Relaxed crystal structures

LaCu5P3 (Cmcm), relaxed in r2SCAN:
{"group": "Cmcm", "cell": {"a": 3.835, "b": 12.182, "c": 11.501}, "sites": [["La", "4c", 0, 0.1659, 0.25], ["Cu", "4a", 0, 0, 0], ["Cu", "8f", 0, 0.1909, 0.5608], ["Cu", "8f", 0, 0.4438, 0.1437], ["P", "4c", 0, 0.8841, 0.25], ["P", "8f", 0, 0.3783, 0.5524]]}

SrPt5P3 (Cmcm), relaxed in r2SCAN:
{"group": "Cmcm", "cell": {"a": 3.819, "b": 12.803, "c": 12.796}, "sites": [["Sr", "4c", 0, 0.1366, 0.25], ["Pt", "4a", 0, 0, 0], ["Pt", "8f", 0, 0.2278, 0.5911], ["Pt", "8f", 0, 0.4349, 0.1442], ["P", "4c", 0, 0.8651, 0.25], ["P", "8f", 0, 0.3942, 0.5444]]}

SrPd5P3 (Cmcm), relaxed in r2SCAN:
{"group": "Cmcm", "cell": {"a": 3.837, "b": 12.607, "c": 12.654}, "sites": [["Sr", "4c", 0, 0.1481, 0.25], ["Pd", "4a", 0, 0, 0], ["Pd", "8f", 0, 0.2119, 0.5782], ["Pd", "8f", 0, 0.441, 0.1453], ["P", "4c", 0, 0.8731, 0.25], ["P", "8f", 0, 0.3879, 0.542]]}

IrSi5P3 (P1), relaxed in r2SCAN:
{"group": "P1", "cell": {"a": 4.961, "b": 5.723, "c": 6.196, "alpha": 85.57, "beta": 68.62, "gamma": 70.63}, "sites": [["Ir", "1a", 0, 0, 0], ["P", "1a", 0.3335, 0.2317, 0.7588], ["P", "1a", 0.1571, 0.0207, 0.325], ["Si", "1a", 0.6314, 0.4102, 0.1213], ["P", "1a", 0.7612, 0.6503, 0.5671], ["Si", "1a", 0.6702, 0.7792, 0.2297], ["Si", "1a", 0.8362, 0.9779, 0.6919], ["Si", "1a", 0.3642, 0.592, 0.8781], ["Si", "1a", 0.2283, 0.3516, 0.4339]]}

Zr5AsP3 (Cm), relaxed in r2SCAN:
{"group": "Cm", "cell": {"a": 12.259, "b": 3.741, "c": 9.083, "beta": 119.27}, "sites": [["Zr", "2a", 0, 0, 0.5], ["Zr", "2a", 0.7877, 0, 0.6894], ["Zr", "2a", 0.2018, 0, 0.3061], ["Zr", "2a", 0.5961, 0, 0.8831], ["Zr", "2a", 0.3996, 0, 0.093], ["As", "2a", 0.7969, 0, 0.1892], ["P", "2a", 0.1972, 0, 0.8001], ["P", "2a", 0.3946, 0, 0.5978], ["P", "2a", 0.5959, 0, 0.3923]]}

HeLi4Mg2Zr4As2P6 (P1), no spin, relaxed in r2SCAN:
{"group": "P1", "cell": {"a": 7.149, "b": 7.121, "c": 9.744, "alpha": 79.54, "beta": 115.03, "gamma": 80.07}, "sites": [["Mg", "1a", 0, 0, 0.5], ["Mg", "1a", -0.375, 0.3037, 0.1813], ["Li", "1a", 0.1227, 0.2941, 0.6935], ["Li", "1a", 0.725, 0.1841, 0.8523], ["Li", "1a", 0.3624, 0.0897, 0.3171], ["Li", "1a", 0.4935, 0.9927, -0.0037], ["Zr", "1a", 0.1081, 0.6229, 0.9169], ["Zr", "1a", 0.5024, 0.6837, 0.771], ["Zr", "1a", 0.6089, 0.6172, 0.4211], ["Zr", "1a", 0.9978, 0.6781, 0.2652], ["As", "1a", 0.8215, 0.4731, -0.2695], ["As", "1a", 0.3154, 0.4608, 0.2335], ["P", "1a", 0.4259, 0.3817, 0.8903], ["P", "1a", 0.797, 0.8158, 0.9621], ["P", "1a", 1.1906, -0.0842, 0.7936], ["P", "1a", 0.6848, 0.9196, 0.2937], ["P", "1a", -0.0778, 0.3813, 0.3951], ["P", "1a", 0.2926, 0.81, 0.4568], ["He", "1a", 0.5026, 0.169, 0.6061]]}

NaRh5P3 (P4/nmm), relaxed in r2SCAN:
{"group": "P4/nmm", "origin": 2, "cell": {"a": 3.9, "c": 17.857}, "sites": [["Na", "2c", 0.25, 0.25, 0.5555], ["Rh", "2a", 0.75, 0.25, 0], ["Rh", "4f", 0.75, 0.25, 0.1541], ["Rh", "4f", 0.75, 0.25, 0.3104], ["P", "2c", 0.25, 0.25, 0.077], ["P", "2c", 0.25, 0.25, 0.7693], ["P", "2c", 0.25, 0.25, 0.3829]]}

KRh5P3 (P4/nmm), relaxed in r2SCAN:
{"group": "P4/nmm", "origin": 2, "cell": {"a": 3.899, "c": 21.571}, "sites": [["K", "2c", 0.25, 0.25, 0.6042], ["Rh", "2a", 0.75, 0.25, 0], ["Rh", "4f", 0.75, 0.25, 0.1276], ["Rh", "4f", 0.75, 0.25, 0.2569], ["P", "2c", 0.25, 0.25, 0.0638], ["P", "2c", 0.25, 0.25, 0.809], ["P", "2c", 0.25, 0.25, 0.3153]]}

NaIr5P3 (P4/nmm), relaxed in r2SCAN:
{"group": "P4/nmm", "origin": 2, "cell": {"a": 3.93, "c": 17.885}, "sites": [["Na", "2c", 0.25, 0.25, 0.5549], ["Ir", "2a", 0.75, 0.25, 0], ["Ir", "4f", 0.75, 0.25, 0.1545], ["Ir", "4f", 0.75, 0.25, 0.3117], ["P", "2c", 0.25, 0.25, 0.0777], ["P", "2c", 0.25, 0.25, 0.7681], ["P", "2c", 0.25, 0.25, 0.3844]]}

BaRh5P3 (P4/nmm), relaxed in r2SCAN:
{"group": "P4/nmm", "origin": 2, "cell": {"a": 3.914, "c": 21.267}, "sites": [["Ba", "2c", 0.25, 0.25, 0.6044], ["Rh", "2a", 0.75, 0.25, 0], ["Rh", "4f", 0.75, 0.25, 0.1295], ["Rh", "4f", 0.75, 0.25, 0.2603], ["P", "2c", 0.25, 0.25, 0.0647], ["P", "2c", 0.25, 0.25, 0.8071], ["P", "2c", 0.25, 0.25, 0.3199]]}

CaRh5P3 (P4/nmm), relaxed in r2SCAN:
{"group": "P4/nmm", "origin": 2, "cell": {"a": 3.916, "c": 18.135}, "sites": [["Ca", "2c", 0.25, 0.25, 0.5678], ["Rh", "2a", 0.75, 0.25, 0], ["Rh", "4f", 0.75, 0.25, 0.152], ["Rh", "4f", 0.75, 0.25, 0.3056], ["P", "2c", 0.25, 0.25, 0.0755], ["P", "2c", 0.25, 0.25, 0.7747], ["P", "2c", 0.25, 0.25, 0.3779]]}

NaRh5P3 (Pnma), relaxed in r2SCAN:
{"group": "Pnma", "cell": {"a": 18.294, "b": 3.897, "c": 7.213}, "sites": [["Na", "4c", 0.141, 0.25, 0.8743], ["Rh", "4c", 0.295, 0.25, 0.6618], ["Rh", "4c", 0.4876, 0.25, 0.3804], ["Rh", "4c", 0.0057, 0.25, 0.6262], ["Rh", "4c", 0.1183, 0.25, 0.3357], ["Rh", "4c", 0.3003, 0.25, 0.0556], ["P", "4c", 0.4208, 0.25, 0.1109], ["P", "4c", 0.2421, 0.25, 0.3564], ["P", "4c", 0.4204, 0.25, 0.6441]]}

NaRh5P3 (Cmcm), relaxed in r2SCAN:
{"group": "Cmcm", "cell": {"a": 3.853, "b": 12.153, "c": 12.025}, "sites": [["Na", "4c", 0, 0.156, 0.25], ["Rh", "4a", 0, 0, 0], ["Rh", "8f", 0, 0.2074, 0.5729], ["Rh", "8f", 0, 0.4395, 0.14], ["P", "4c", 0, 0.8895, 0.25], ["P", "8f", 0, 0.3866, 0.5453]]}

KRh5P3 (Cmcm), relaxed in r2SCAN:
{"group": "Cmcm", "cell": {"a": 3.818, "b": 12.344, "c": 12.338}, "sites": [["K", "4c", 0, 0.1624, 0.25], ["Rh", "4a", 0, 0, 0], ["Rh", "8f", 0, 0.2034, 0.5671], ["Rh", "8f", 0, 0.4412, 0.1414], ["P", "4c", 0, 0.8985, 0.25], ["P", "8f", 0, 0.3826, 0.5357]]}
